Relaxed structures from a DFT study of the fcc Cu(001) / Al-terminated θ-CuAl2(001) junction

They can include metastable forms and reference structures, such as a clean host or a free molecule. Learned potentials proposed many of the starting structures, and made any amorphous part.

One of the parted halves (Al100Cu40), relaxed in r2SCAN with the first 60 atoms held:
140
Lattice="13.5176 0 0 0 13.5176 0 0 0 36" pbc="T T F"
Cu 6.649 0.414 25.361
Cu 10.704 1.766 25.361
Cu 1.242 3.118 25.361
Cu 5.297 4.469 25.361
Cu 9.352 5.821 25.361
Cu 13.408 7.173 25.361
Cu 3.945 8.525 25.361
Cu 8.001 9.876 25.361
Cu 12.056 11.228 25.361
Cu 2.593 12.58 25.361
Al 8.923 0.351 26.555
Al 4.375 0.478 26.555
Al 1.178 0.843 26.555
Al 6.712 2.688 26.555
Al 3.516 3.054 26.555
Al 12.485 3.181 26.555
Al 9.289 3.547 26.555
Al 1.305 5.392 26.555
Al 11.626 5.758 26.555
Al 7.078 5.885 26.555
Al 3.882 6.251 26.555
Al 9.416 8.095 26.555
Al 6.219 8.461 26.555
Al 1.671 8.588 26.555
Al 11.992 8.954 26.555
Al 4.009 10.799 26.555
Al 0.812 11.165 26.555
Al 9.782 11.292 26.555
Al 6.585 11.658 26.555
Al 12.119 13.502 26.555
Cu 6.649 0.414 27.75
Cu 10.704 1.766 27.75
Cu 1.242 3.118 27.75
Cu 5.297 4.469 27.75
Cu 9.352 5.821 27.75
Cu 13.408 7.173 27.75
Cu 3.945 8.525 27.75
Cu 8.001 9.876 27.75
Cu 12.056 11.228 27.75
Cu 2.593 12.58 27.75
Al 2.657 1.336 28.944
Al 12.978 1.702 28.944
Al 8.43 1.829 28.944
Al 5.233 2.195 28.944
Al 10.768 4.04 28.944
Al 7.571 4.406 28.944
Al 3.023 4.533 28.944
Al 13.344 4.899 28.944
Al 5.361 6.743 28.944
Al 2.164 7.109 28.944
Al 11.133 7.236 28.944
Al 7.937 7.602 28.944
Al 13.471 9.447 28.944
Al 10.275 9.813 28.944
Al 5.726 9.94 28.944
Al 2.53 10.306 28.944
Al 8.064 12.151 28.944
Al 4.868 12.516 28.944
Al 0.319 12.643 28.944
Al 10.641 13.009 28.944
Al 2.703 1.35 19.573
Al 12.998 1.645 19.576
Al 8.413 1.886 19.575
Al 5.172 2.178 19.578
Al 10.817 4.054 19.574
Al 7.59 4.357 19.574
Al 3.006 4.581 19.573
Al 13.287 4.883 19.575
Al 5.417 6.758 19.575
Al 2.184 7.051 19.576
Al 11.116 7.289 19.575
Al 7.887 7.587 19.574
Al 0.004 9.464 19.573
Al 10.293 9.759 19.575
Al 5.709 9.996 19.576
Al 2.474 10.29 19.574
Al 8.112 12.165 19.571
Al 4.886 12.466 19.574
Al 0.304 12.692 19.573
Al 10.582 12.992 19.575
Cu 6.648 0.416 20.525
Cu 10.705 1.765 20.526
Cu 1.24 3.118 20.527
Cu 5.298 4.469 20.527
Cu 9.353 5.822 20.528
Cu 13.408 7.173 20.526
Cu 3.946 8.525 20.523
Cu 8.001 9.876 20.526
Cu 12.055 11.229 20.525
Cu 2.594 12.579 20.527
Al 8.927 0.339 21.807
Al 4.369 0.489 21.809
Al 1.165 0.841 21.81
Al 6.725 2.69 21.807
Al 3.519 3.042 21.809
Al 12.479 3.192 21.807
Al 9.277 3.546 21.809
Al 1.317 5.392 21.808
Al 11.631 5.746 21.808
Al 7.074 5.896 21.809
Al 3.869 6.248 21.808
Al 9.429 8.097 21.809
Al 6.224 8.449 21.807
Al 1.666 8.6 21.806
Al 11.98 8.953 21.808
Al 4.022 10.8 21.807
Al 0.816 11.153 21.809
Al 9.776 11.303 21.808
Al 6.573 11.657 21.809
Al 12.131 13.503 21.807
Cu 6.648 0.415 22.974
Cu 10.704 1.765 22.974
Cu 1.24 3.117 22.975
Cu 5.297 4.469 22.974
Cu 9.352 5.821 22.976
Cu 13.408 7.173 22.973
Cu 3.945 8.524 22.973
Cu 8 9.876 22.974
Cu 12.055 11.228 22.975
Cu 2.594 12.579 22.974
Al 2.65 1.332 24.179
Al 12.976 1.709 24.179
Al 8.432 1.822 24.178
Al 5.24 2.2 24.179
Al 10.761 4.035 24.18
Al 7.57 4.412 24.179
Al 3.024 4.526 24.179
Al 13.35 4.903 24.179
Al 5.354 6.739 24.179
Al 2.162 7.117 24.178
Al 11.135 7.229 24.179
Al 7.943 7.606 24.18
Al 13.465 9.443 24.179
Al 10.273 9.82 24.179
Al 5.728 9.932 24.178
Al 2.536 10.31 24.179
Al 8.058 12.146 24.179
Al 4.866 12.523 24.179
Al 0.321 12.636 24.179
Al 10.646 13.014 24.179
